Relaxed structures from a DFT study of these cases:
- an O vacancy with added F near the interface of amorphous HfO2 on monolayer WSe2
- an O vacancy near the interface of amorphous HfO2 on monolayer WSe2

They can include metastable forms and reference structures, such as a clean host or a free molecule. Learned potentials proposed many of the starting structures, and made any amorphous part.

A periodic cell (H8Hf50O103Se32W16, charge +1, net moment 1 μB), relaxed in r2SCAN+rVV10:
209
Lattice="13.1978 0 0 0 11.4296 0 0 0 20.1295" pbc="T T T"
Se 8.623 0.647 1.544
Se 6.942 3.499 1.526
Se 10.28 3.495 1.544
Se 5.255 6.369 1.544
Se 8.61 6.388 1.524
Se 1.975 0.631 1.601
Se 11.911 0.648 1.58
Se 5.281 0.669 1.593
Se 0.339 3.499 1.564
Se 3.609 3.473 1.582
Se 1.979 6.373 1.584
Se 11.916 6.358 1.562
Se 0.346 9.222 1.58
Se 10.275 9.236 1.562
Se 3.609 9.265 1.599
Se 6.972 9.255 1.556
W 5.295 2.583 3.232
W 8.614 2.557 3.195
W 11.894 2.552 3.243
W 0.332 5.403 3.239
W 3.619 5.399 3.218
W 6.95 5.418 3.17
W 10.255 5.408 3.2
W 5.29 8.298 3.194
W 8.613 8.286 3.208
W 11.899 8.259 3.237
W 10.256 11.133 3.237
W 6.972 11.152 3.226
W 1.966 2.538 3.252
W 1.991 8.278 3.256
W 0.339 11.116 3.27
W 3.636 11.139 3.274
Se 6.986 3.531 4.843
Se 5.296 6.372 4.816
Se 8.592 6.362 4.842
Se 1.983 0.644 4.941
Se 5.332 0.69 4.918
Se 8.61 0.675 4.896
Se 11.886 0.655 4.924
Se 0.324 3.513 4.917
Se 3.61 3.506 4.885
Se 10.234 3.519 4.885
Se 1.976 6.357 4.89
Se 11.877 6.353 4.904
Se 0.336 9.206 4.929
Se 3.663 9.215 4.915
Se 6.951 9.228 4.871
Se 10.247 9.22 4.902
H 5.853 6.689 7.012
H 2.861 5.804 7.082
O 5.289 3.535 7.178
H 8.484 7.062 7.292
H 0.378 0.399 7.501
O 0.981 2.145 7.748
O 3.53 6.141 7.695
O 0.142 10.909 7.708
Hf 5.773 1.8 7.91
O 11.025 2.475 7.884
O 6.157 6.335 7.864
O 8.405 7.742 7.977
O 3.969 0.983 8.179
O 2.84 9.45 8.183
O 13.125 5.092 8.483
O 1.064 7.715 8.545
Hf 12.736 3.218 8.596
Hf 4.98 4.773 8.711
O 11.954 8.68 8.904
O 6.094 11.306 8.866
O 10.702 6.421 8.998
Hf 2.389 1.931 9.093
Hf 3.017 7.588 9.094
Hf 0.677 9.7 9.099
O 3.186 3.848 9.181
Hf 10.025 8.279 9.277
O 5.087 8.655 9.27
Hf 4.12 10.527 9.251
Hf 10.088 2.047 9.51
O 8.83 3.752 9.544
Hf 12.748 6.742 9.542
Hf 6.835 7.492 9.454
O 5.849 2.901 9.556
O 2.125 0.006 9.788
O 8.127 9.211 9.83
O 9.879 11.267 9.752
Hf 7.798 11.21 9.895
O 4.235 6.238 10.141
O 0.846 2.933 10.23
O 6.54 5.431 10.158
O 11.838 1.31 10.349
O 11.329 3.63 10.355
Hf 9.924 5.21 10.557
O 1.734 6.26 10.594
O 2.281 9.063 10.618
O 8.797 7.036 10.691
O 8.341 1.526 10.856
Hf 7.285 3.387 10.928
O 13.098 10.561 10.931
Hf 2.332 4.362 11.027
O 3.204 2.129 11.11
O 13.149 8.009 11.191
O 10.498 8.978 11.197
O 4.312 10.793 11.318
O 11.573 6.081 11.369
Hf 11.208 11.058 11.396
O 6.406 7.863 11.55
O 7.079 10.524 11.661
Hf 12.67 2.63 11.849
Hf 1.749 10.998 11.825
Hf 5.26 6.089 11.889
O 8.842 4.357 12.059
Hf 1.747 7.744 12.127
Hf 8.461 8.73 12.059
O 6.325 1.903 12.225
O 3.763 4.744 12.343
Hf 4.417 1.31 12.412
O 0.871 4.237 12.397
O 3.842 7.833 12.45
O 6.319 4.436 12.496
Hf 5.275 9.378 12.596
O 0.792 1.24 12.658
Hf 11.712 7.647 12.654
O 11.268 1.218 12.768
O 9.362 10.674 12.865
Hf 7.638 0.515 13.152
O 1.387 9.505 13.159
O 2.987 0.172 13.352
O 11.79 3.704 13.356
O 9.745 8.037 13.479
O 0.448 7.1 13.595
O 11.903 9.556 13.616
O 5.615 11.311 13.61
O 8.573 2.244 13.718
O 7.144 8.943 13.679
Hf 7.852 4.225 13.885
O 3.706 2.506 13.955
O 5.24 6.321 14.046
O 7.979 6.226 14.073
O 11.448 6.191 14.144
Hf 0.041 5.057 14.153
Hf 10.533 2.405 14.262
Hf 4.297 4.378 14.42
Hf 1.903 1.538 14.471
O 2.683 5.608 14.575
O 4.794 9.014 14.617
O 0.701 3.126 14.839
Hf 10.233 10.052 14.786
O 6.256 3.87 15.05
Hf 0.346 9.423 15.035
O 9.595 4.248 15.114
Hf 9.75 6.487 15.148
Hf 6.643 7.545 15.082
O 7.702 11.348 15.104
O 10.193 0.667 15.309
Hf 3.491 7.3 15.261
O 1.241 11.245 15.435
Hf 5.619 10.737 15.562
O 2.043 8.595 15.776
O 10.175 8.352 15.913
O 11.941 10.34 15.983
O 11.508 2.597 16.102
O 13.159 5.192 16.163
O 7.958 6.846 16.424
O 5.194 7.106 16.396
O 2.311 2.079 16.471
O 4.235 3.994 16.507
O 6.075 1.132 16.632
O 6.678 9.35 16.581
O 12.866 8.029 16.842
O 4.013 11.07 16.808
Hf 8.319 0.773 16.94
O 8.142 2.851 16.858
Hf 0.248 3.216 16.904
Hf 11.407 0.576 17.142
Hf 6.209 3.397 17.054
O 10.214 5.826 17.071
O 2.948 6.591 17.074
O 9.627 10.591 17.143
Hf 10.097 3.721 17.262
Hf 1.957 0.151 17.413
O 0.096 1.189 17.593
Hf 1.676 8.013 17.835
Hf 10.816 8.892 17.785
Hf 12.373 6.118 17.917
O 9.973 1.678 17.999
O 6.456 5.142 18.023
Hf 3.227 3.125 18.078
O 11.905 4.092 18.17
Hf 4.74 6.484 18.225
Hf 8.169 6.433 18.316
O 1.389 9.957 18.317
Hf 5.092 0.508 18.422
O 1.43 3.772 18.366
O 7.323 0.051 18.537
Hf 7.086 9.43 18.546
O 5.241 2.588 18.642
O 8.87 8.37 18.581
O 11.755 10.531 18.682
O 3.126 1.137 18.785
O 9.008 4.575 18.915
O 0.803 6.619 18.883
O 11.254 7.392 18.936
O 6.463 7.495 18.898
O 3.605 8.092 18.915
H 12.697 10.409 18.909
O 3.636 4.975 19.132
H 4.105 8.924 19.145
O 5.264 10.092 19.148
H 2.715 5.29 19.24
H 8.49 3.991 19.487

A periodic cell (H8Hf50O103Se32W16, charge +2), relaxed in r2SCAN+rVV10:
209
Lattice="13.1978 0 0 0 11.4296 0 0 0 20.1295" pbc="T T T"
Se 1.895 0.541 1.591
Se 5.208 0.589 1.607
Se 8.544 0.563 1.572
Se 11.822 0.563 1.591
Se 0.247 3.421 1.559
Se 3.531 3.397 1.574
Se 6.869 3.422 1.552
Se 10.193 3.416 1.562
Se 1.902 6.293 1.588
Se 5.193 6.29 1.562
Se 8.526 6.309 1.555
Se 11.829 6.278 1.577
Se 0.263 9.137 1.586
Se 3.536 9.179 1.607
Se 6.899 9.174 1.581
Se 10.193 9.155 1.586
W 1.879 2.453 3.234
W 5.208 2.504 3.238
W 8.538 2.472 3.22
W 11.812 2.47 3.249
W 0.253 5.321 3.242
W 3.542 5.319 3.22
W 6.871 5.335 3.207
W 10.175 5.326 3.222
W 5.214 8.217 3.213
W 8.534 8.206 3.239
W 6.893 11.069 3.25
W 1.911 8.195 3.262
W 11.822 8.177 3.253
W 0.259 11.034 3.272
W 3.551 11.057 3.277
W 10.178 11.051 3.265
Se 5.207 6.29 4.833
Se 1.899 0.57 4.936
Se 5.241 0.61 4.926
Se 8.528 0.593 4.925
Se 11.816 0.576 4.935
Se 0.247 3.429 4.912
Se 3.502 3.421 4.868
Se 6.906 3.424 4.87
Se 10.163 3.436 4.902
Se 1.898 6.273 4.895
Se 8.518 6.28 4.872
Se 11.806 6.269 4.917
Se 0.262 9.128 4.938
Se 3.577 9.135 4.922
Se 6.869 9.146 4.897
Se 10.176 9.137 4.926
H 5.893 6.734 6.975
O 5.091 3.667 7.096
H 2.844 5.905 7.088
H 8.506 7.057 7.31
H 0.405 0.452 7.492
Hf 5.662 1.924 7.69
O 3.512 6.231 7.709
O 0.169 10.966 7.71
O 1.016 2.208 7.752
O 6.177 6.379 7.832
O 11.046 2.482 7.919
O 8.429 7.742 7.991
O 3.969 1.072 8.132
O 2.895 9.541 8.202
O 13.17 5.138 8.505
Hf 12.768 3.269 8.594
O 1.097 7.781 8.559
O 6.28 0.099 8.66
Hf 4.965 4.86 8.692
O 11.977 8.733 8.915
O 10.744 6.459 8.996
Hf 2.402 2.003 9.117
Hf 3.048 7.686 9.102
Hf 0.692 9.761 9.104
O 3.201 3.934 9.221
O 5.212 8.827 9.221
Hf 4.208 10.627 9.197
Hf 10.047 8.303 9.28
O 5.928 2.978 9.359
Hf 6.833 7.524 9.445
O 8.9 3.852 9.483
Hf 12.773 6.797 9.542
Hf 10.166 2.106 9.581
O 2.184 0.072 9.786
O 8.155 9.209 9.83
O 9.878 11.3 9.816
Hf 7.794 11.191 9.916
O 6.57 5.442 10.142
O 4.394 6.44 10.082
O 0.86 2.96 10.239
O 11.877 1.318 10.397
O 11.377 3.656 10.383
O 8.266 1.634 10.485
Hf 9.955 5.253 10.557
O 1.847 6.313 10.601
O 2.302 9.119 10.634
O 8.829 7.047 10.711
Hf 7.291 3.467 10.826
O 13.137 10.589 10.931
O 3.261 2.197 11.11
Hf 2.328 4.393 11.061
O 13.188 8.028 11.199
O 10.518 8.992 11.207
O 4.416 10.859 11.257
O 11.616 6.114 11.362
Hf 11.244 11.053 11.442
O 6.44 7.904 11.549
O 7.123 10.555 11.671
Hf 1.79 11.035 11.811
Hf 12.694 2.646 11.882
Hf 5.298 6.129 11.889
O 8.858 4.33 12.018
O 6.414 1.889 12.149
Hf 1.778 7.777 12.135
Hf 8.49 8.729 12.073
O 3.787 4.82 12.314
Hf 4.486 1.354 12.392
O 0.87 4.278 12.411
O 3.876 7.881 12.442
O 6.326 4.442 12.464
Hf 5.297 9.411 12.6
O 0.834 1.269 12.66
Hf 11.738 7.663 12.665
O 11.29 1.227 12.792
O 9.372 10.691 12.89
Hf 7.66 0.495 13.232
O 1.423 9.549 13.157
O 3.046 0.203 13.313
O 11.816 3.711 13.389
O 9.769 8.049 13.492
O 0.469 7.148 13.615
O 11.918 9.603 13.573
O 5.637 11.341 13.629
O 8.598 2.23 13.687
O 7.154 8.968 13.683
Hf 7.866 4.223 13.843
O 3.751 2.546 13.929
O 5.266 6.341 14.034
O 7.997 6.226 14.054
O 11.469 6.201 14.144
Hf 0.065 5.085 14.183
Hf 10.549 2.415 14.285
Hf 4.328 4.41 14.425
Hf 1.956 1.565 14.468
O 2.697 5.634 14.559
O 4.8 9.033 14.619
O 0.745 3.145 14.847
Hf 10.264 10.058 14.81
O 6.285 3.861 15.032
Hf 0.389 9.466 14.995
O 9.594 4.24 15.1
Hf 6.66 7.554 15.086
Hf 9.764 6.48 15.152
O 7.714 11.333 15.152
O 10.195 0.675 15.328
Hf 3.495 7.32 15.269
O 1.296 11.265 15.416
Hf 5.623 10.734 15.587
O 2.031 8.6 15.787
O 10.214 8.345 15.92
O 11.99 10.366 15.948
O 11.526 2.597 16.115
O 13.168 5.199 16.186
O 7.977 6.849 16.415
O 5.203 7.097 16.385
O 2.357 2.08 16.466
O 4.259 4.016 16.5
O 6.675 9.338 16.595
O 6.091 1.127 16.655
O 4.029 11.063 16.827
O 8.165 2.834 16.871
Hf 0.264 3.218 16.911
O 12.842 8.022 16.915
Hf 8.349 0.76 16.983
Hf 6.231 3.387 17.042
O 10.22 5.809 17.069
O 2.948 6.597 17.069
O 9.675 10.577 17.141
Hf 11.433 0.565 17.151
Hf 10.112 3.713 17.28
Hf 1.979 0.154 17.417
O 0.124 1.187 17.584
Hf 1.67 8.011 17.85
Hf 10.841 8.861 17.806
O 10 1.664 18.02
O 6.477 5.134 18.005
Hf 12.382 6.109 17.961
Hf 3.25 3.128 18.078
O 11.918 4.077 18.186
Hf 4.747 6.47 18.215
Hf 8.181 6.423 18.312
O 1.406 9.961 18.322
Hf 5.104 0.509 18.444
O 1.448 3.762 18.371
O 7.343 0.028 18.56
O 5.258 2.594 18.64
O 8.867 8.361 18.582
Hf 7.077 9.407 18.565
O 11.798 10.506 18.671
O 3.141 1.141 18.793
O 9.021 4.57 18.926
O 0.82 6.611 18.912
O 6.463 7.472 18.905
O 3.615 8.079 18.911
H 12.746 10.381 18.88
O 11.227 7.353 18.972
O 3.647 4.972 19.135
H 4.109 8.91 19.153
O 5.263 10.087 19.163
H 2.726 5.286 19.251
H 8.506 3.987 19.5

A periodic cell (H8Hf50O103Se32W16, charge +2), relaxed in r2SCAN+rVV10:
209
Lattice="13.1978 0 0 0 11.4296 0 0 0 20.1295" pbc="T T T"
Se 1.893 0.505 1.603
Se 8.54 0.527 1.584
Se 11.819 0.527 1.601
Se 5.205 0.556 1.621
Se 0.246 3.386 1.572
Se 3.53 3.364 1.589
Se 6.866 3.387 1.57
Se 10.189 3.381 1.574
Se 11.83 6.238 1.597
Se 1.903 6.256 1.609
Se 5.191 6.253 1.579
Se 8.521 6.272 1.57
Se 0.262 9.1 1.6
Se 3.534 9.142 1.622
Se 6.894 9.138 1.594
Se 10.19 9.119 1.599
W 1.876 2.417 3.247
W 8.537 2.434 3.233
W 3.542 5.283 3.24
W 6.869 5.3 3.226
W 10.172 5.29 3.237
W 5.211 8.18 3.228
W 11.809 2.434 3.261
W 5.204 2.467 3.255
W 0.253 5.283 3.26
W 11.82 8.142 3.267
W 1.909 8.16 3.278
W 8.531 8.17 3.252
W 0.256 10.999 3.284
W 3.55 11.022 3.291
W 6.889 11.034 3.263
W 10.175 11.015 3.276
Se 1.896 0.534 4.948
Se 11.813 0.541 4.946
Se 5.238 0.572 4.941
Se 8.527 0.555 4.937
Se 0.243 3.391 4.926
Se 3.497 3.382 4.884
Se 6.906 3.382 4.887
Se 10.162 3.399 4.915
Se 1.895 6.238 4.913
Se 8.517 6.246 4.889
Se 11.804 6.234 4.933
Se 5.205 6.255 4.852
Se 3.575 9.1 4.936
Se 6.866 9.111 4.911
Se 10.174 9.102 4.938
Se 0.258 9.095 4.952
H 5.906 6.75 6.981
O 5.09 3.682 7.103
H 2.851 5.894 7.082
H 8.519 7.065 7.323
H 0.412 0.462 7.493
Hf 5.681 1.943 7.69
O 3.513 6.224 7.706
O 0.17 10.975 7.704
O 1.021 2.224 7.758
O 6.181 6.397 7.841
O 11.053 2.484 7.939
O 8.44 7.751 8.002
O 3.987 1.093 8.127
O 2.934 9.549 8.166
O 13.172 5.147 8.508
O 1.104 7.797 8.548
Hf 12.773 3.277 8.609
O 6.287 0.11 8.67
Hf 4.972 4.875 8.7
O 11.981 8.752 8.916
O 10.752 6.473 9.007
Hf 2.418 2.021 9.11
Hf 3.059 7.707 9.075
Hf 0.696 9.776 9.103
O 5.229 8.84 9.226
Hf 4.222 10.638 9.187
O 3.219 3.939 9.25
Hf 10.056 8.317 9.291
O 5.94 2.994 9.361
O 8.914 3.872 9.494
Hf 12.783 6.811 9.54
Hf 6.844 7.538 9.453
Hf 10.179 2.109 9.605
O 2.193 0.075 9.739
O 8.164 9.217 9.842
Hf 7.803 11.2 9.928
O 9.89 11.307 9.85
O 6.568 5.458 10.146
O 4.38 6.451 10.084
O 0.871 2.976 10.25
O 11.889 1.33 10.419
O 11.388 3.669 10.401
O 8.267 1.651 10.466
Hf 9.966 5.266 10.569
O 1.823 6.322 10.6
O 2.324 9.128 10.597
O 8.836 7.055 10.729
Hf 7.303 3.482 10.827
O 13.176 10.623 10.927
O 3.245 2.141 11.115
Hf 2.315 4.418 11.069
O 13.187 8.063 11.187
O 10.522 8.996 11.217
O 4.394 10.867 11.263
O 11.635 6.13 11.365
Hf 11.277 11.049 11.471
O 6.439 7.912 11.555
O 7.123 10.563 11.68
Hf 1.844 11.116 11.773
Hf 12.698 2.669 11.899
Hf 5.294 6.137 11.887
O 8.87 4.335 12.028
Hf 1.781 7.806 12.104
Hf 8.491 8.737 12.09
O 6.437 1.897 12.152
O 3.786 4.822 12.318
Hf 4.509 1.371 12.406
O 0.871 4.3 12.432
O 3.871 7.889 12.435
O 6.333 4.455 12.464
Hf 5.289 9.416 12.603
O 0.851 1.299 12.668
Hf 11.742 7.676 12.664
O 11.301 1.237 12.806
O 9.366 10.69 12.908
O 1.468 9.608 13.103
O 3.065 0.238 13.328
Hf 7.67 0.494 13.251
O 11.83 3.719 13.422
O 9.78 8.073 13.516
O 11.925 9.655 13.504
O 0.477 7.2 13.607
O 5.64 11.347 13.632
O 8.598 2.232 13.7
O 7.138 8.965 13.695
Hf 7.868 4.228 13.847
O 3.775 2.576 13.933
O 5.258 6.351 14.028
O 8.004 6.232 14.066
Hf 0.078 5.114 14.22
O 11.48 6.218 14.152
Hf 10.552 2.416 14.296
Hf 4.33 4.44 14.444
Hf 1.982 1.611 14.473
O 2.676 5.649 14.564
O 4.765 9.045 14.62
Hf 10.282 10.044 14.824
O 0.762 3.18 14.875
Hf 0.44 9.563 14.881
O 6.285 3.875 15.042
O 9.593 4.238 15.108
Hf 6.65 7.551 15.099
Hf 9.772 6.475 15.172
O 7.703 11.322 15.168
O 10.189 0.664 15.327
Hf 3.453 7.341 15.277
O 1.337 11.3 15.395
Hf 5.614 10.733 15.591
O 1.935 8.581 15.788
O 10.24 8.33 15.944
O 12.038 10.373 15.894
O 11.522 2.583 16.122
O 13.132 5.207 16.23
O 7.969 6.852 16.427
O 5.169 7.084 16.376
O 2.377 2.079 16.475
O 4.254 4.036 16.516
O 6.646 9.32 16.599
O 6.077 1.12 16.663
O 4.022 11.051 16.837
O 8.16 2.808 16.879
Hf 0.244 3.221 16.93
Hf 8.356 0.734 16.991
Hf 6.228 3.377 17.047
Hf 11.438 0.533 17.144
O 10.194 5.786 17.089
O 2.905 6.613 17.07
O 12.747 7.964 17.101
O 9.706 10.547 17.12
Hf 10.098 3.689 17.293
Hf 1.981 0.149 17.421
O 0.128 1.172 17.573
Hf 1.603 7.99 17.875
Hf 10.831 8.803 17.857
O 10.002 1.631 18.02
O 6.472 5.125 18.004
Hf 3.242 3.125 18.09
Hf 12.347 6.077 18.068
O 11.893 4.031 18.216
Hf 4.721 6.459 18.21
Hf 8.176 6.406 18.323
O 1.395 9.952 18.319
O 1.434 3.741 18.391
Hf 5.096 0.502 18.451
O 5.249 2.588 18.647
O 8.83 8.358 18.597
Hf 7.036 9.381 18.575
O 7.34 11.427 18.555
O 11.811 10.467 18.655
O 3.133 1.133 18.801
H 12.766 10.34 18.839
O 9.002 4.542 18.937
O 6.433 7.448 18.91
O 3.584 8.057 18.92
O 0.816 6.573 18.977
O 3.624 4.971 19.144
O 11.114 7.269 19.053
H 4.066 8.886 19.174
O 5.238 10.085 19.182
H 2.705 5.287 19.273
H 8.482 3.962 19.51

A periodic cell (H8Hf50O103Se32W16, charge +2), relaxed in r2SCAN+rVV10:
209
Lattice="13.1978 0 0 0 11.4296 0 0 0 20.1295" pbc="T T T"
Se 8.692 0.667 1.535
Se 7.011 3.524 1.529
Se 10.361 3.522 1.544
Se 8.679 6.408 1.525
Se 2.042 0.662 1.606
Se 5.349 0.699 1.592
Se 11.983 0.674 1.578
Se 0.417 3.528 1.581
Se 3.678 3.506 1.6
Se 2.052 6.392 1.603
Se 5.315 6.385 1.557
Se 11.999 6.371 1.588
Se 0.416 9.243 1.58
Se 3.675 9.283 1.6
Se 7.034 9.275 1.555
Se 10.345 9.256 1.56
W 5.369 2.607 3.236
W 8.693 2.577 3.186
W 11.968 2.575 3.248
W 3.69 5.425 3.244
W 7.022 5.443 3.175
W 10.323 5.43 3.208
W 5.358 8.32 3.198
W 8.682 8.308 3.204
W 11.968 8.283 3.241
W 7.042 11.177 3.222
W 10.325 11.156 3.232
W 2.039 2.562 3.268
W 0.411 5.426 3.264
W 2.058 8.301 3.259
W 0.407 11.138 3.27
W 3.705 11.164 3.269
Se 7.074 3.55 4.833
Se 5.374 6.4 4.828
Se 8.661 6.393 4.85
Se 2.053 0.659 4.943
Se 5.397 0.71 4.919
Se 8.685 0.697 4.887
Se 11.953 0.674 4.921
Se 0.393 3.531 4.934
Se 3.689 3.524 4.903
Se 10.304 3.539 4.886
Se 2.049 6.396 4.913
Se 11.943 6.38 4.915
Se 0.403 9.229 4.929
Se 3.731 9.246 4.904
Se 10.312 9.246 4.899
Se 7.022 9.255 4.867
H 6.063 6.585 6.949
O 5.522 3.62 7.207
H 2.862 5.206 7.168
H 8.306 7.211 7.333
H 0.355 0.202 7.529
O 3.474 5.786 7.641
O 1.013 2.062 7.763
O 0.107 10.724 7.758
Hf 5.798 1.796 7.859
O 10.965 2.358 7.942
O 6.11 6.452 7.91
O 8.276 7.866 8.046
O 3.562 8.935 7.993
O 7.412 0.79 8.27
O 4.131 0.774 8.376
O 0.894 7.687 8.427
O 13.109 4.945 8.512
Hf 12.704 3.054 8.61
Hf 5.059 4.753 8.725
Hf 2.818 7.332 8.823
O 10.581 6.273 8.937
O 11.778 8.587 8.888
Hf 2.434 1.873 9.091
O 5.863 9.761 9.245
O 3.265 3.774 9.286
Hf 0.363 9.567 9.274
Hf 3.859 10.332 9.319
Hf 12.598 6.617 9.439
Hf 6.557 7.893 9.382
Hf 9.904 8.132 9.377
Hf 10.013 1.989 9.582
O 5.791 2.766 9.589
O 8.753 3.679 9.585
O 2.011 11.368 9.68
O 4.566 6.875 9.9
Hf 7.755 11.136 9.912
O 9.804 11.242 9.869
O 8.213 9.156 10.024
O 0.827 2.818 10.235
O 6.379 5.225 10.258
O 2.333 8.99 10.265
O 11.78 1.274 10.394
O 11.279 3.583 10.391
O 1.884 6.195 10.507
Hf 9.864 5.134 10.578
O 8.26 1.458 10.915
O 8.92 6.965 10.89
Hf 7.18 3.343 10.992
Hf 2.235 4.287 11.05
O 13.187 8.012 10.99
O 13.067 10.596 11.011
O 3.038 1.874 11.15
O 10.536 8.959 11.244
O 11.602 6.088 11.273
O 4.187 10.729 11.369
O 6.409 7.921 11.502
Hf 11.139 11.029 11.513
O 7.001 10.535 11.732
Hf 5.265 6.145 11.834
Hf 1.74 11.258 11.782
Hf 12.581 2.64 11.879
Hf 1.797 7.792 11.957
O 8.774 4.301 12.071
Hf 8.465 8.698 12.147
O 3.762 4.826 12.162
O 6.293 1.921 12.314
O 0.806 4.218 12.407
O 3.822 7.867 12.39
Hf 4.417 1.274 12.455
O 6.237 4.447 12.631
Hf 11.73 7.657 12.588
O 0.735 1.299 12.731
Hf 5.263 9.396 12.653
O 11.23 1.236 12.813
O 9.347 10.656 12.906
O 1.481 9.591 12.959
Hf 7.63 0.51 13.187
O 2.958 0.254 13.406
O 11.754 3.721 13.397
O 0.513 7.053 13.372
O 11.949 9.607 13.489
O 9.812 8.099 13.567
O 7.106 8.918 13.72
O 5.569 11.32 13.655
O 8.546 2.246 13.778
O 3.728 2.615 13.877
Hf 7.877 4.256 13.917
O 5.266 6.41 13.956
O 11.475 6.243 14.11
O 8.034 6.266 14.081
Hf 0.017 5.093 14.193
Hf 10.503 2.406 14.321
Hf 4.437 4.436 14.38
Hf 1.95 1.686 14.506
O 2.764 5.586 14.535
O 4.71 9.038 14.646
Hf 0.471 9.672 14.788
Hf 10.294 10.004 14.842
O 0.686 3.201 14.885
O 6.328 3.968 15.141
O 9.606 4.258 15.14
Hf 6.645 7.53 15.132
O 7.665 11.323 15.135
Hf 9.79 6.488 15.202
Hf 3.421 7.313 15.239
O 10.171 0.642 15.326
O 1.331 11.348 15.402
Hf 5.6 10.732 15.611
O 1.805 8.505 15.689
O 12.06 10.379 15.858
O 10.247 8.319 15.995
O 11.492 2.577 16.13
O 13.073 5.229 16.219
O 5.139 6.996 16.342
O 2.356 2.106 16.47
O 4.271 3.997 16.489
O 7.971 6.826 16.458
O 6.618 9.295 16.604
O 6.058 1.129 16.668
O 4.001 11.063 16.848
O 8.155 2.802 16.886
Hf 0.205 3.247 16.948
Hf 8.346 0.728 16.951
O 2.87 6.64 17.047
Hf 11.427 0.524 17.14
Hf 6.231 3.402 17.106
O 10.203 5.779 17.113
O 9.708 10.53 17.105
O 12.676 7.945 17.202
Hf 10.078 3.685 17.312
Hf 1.969 0.173 17.432
O 0.113 1.187 17.573
Hf 1.542 7.983 17.843
Hf 10.801 8.788 17.919
O 9.991 1.612 18.015
Hf 3.238 3.156 18.069
O 6.452 5.143 18.066
Hf 12.309 6.07 18.124
O 11.878 4.012 18.24
Hf 4.695 6.495 18.212
O 1.377 9.953 18.273
O 1.427 3.769 18.375
Hf 8.165 6.417 18.365
O 7.34 0.005 18.53
Hf 5.086 0.528 18.457
O 8.804 8.377 18.62
Hf 7.018 9.402 18.59
O 5.229 2.607 18.679
O 11.808 10.465 18.651
O 3.118 1.165 18.793
H 12.765 10.338 18.823
O 8.978 4.535 18.949
O 6.408 7.473 18.906
O 3.547 8.088 18.89
O 0.814 6.566 18.987
O 3.598 5.006 19.122
O 11.036 7.221 19.108
H 2.674 5.318 19.241
H 4.012 8.917 19.163
O 5.226 10.116 19.189
H 8.456 3.966 19.532
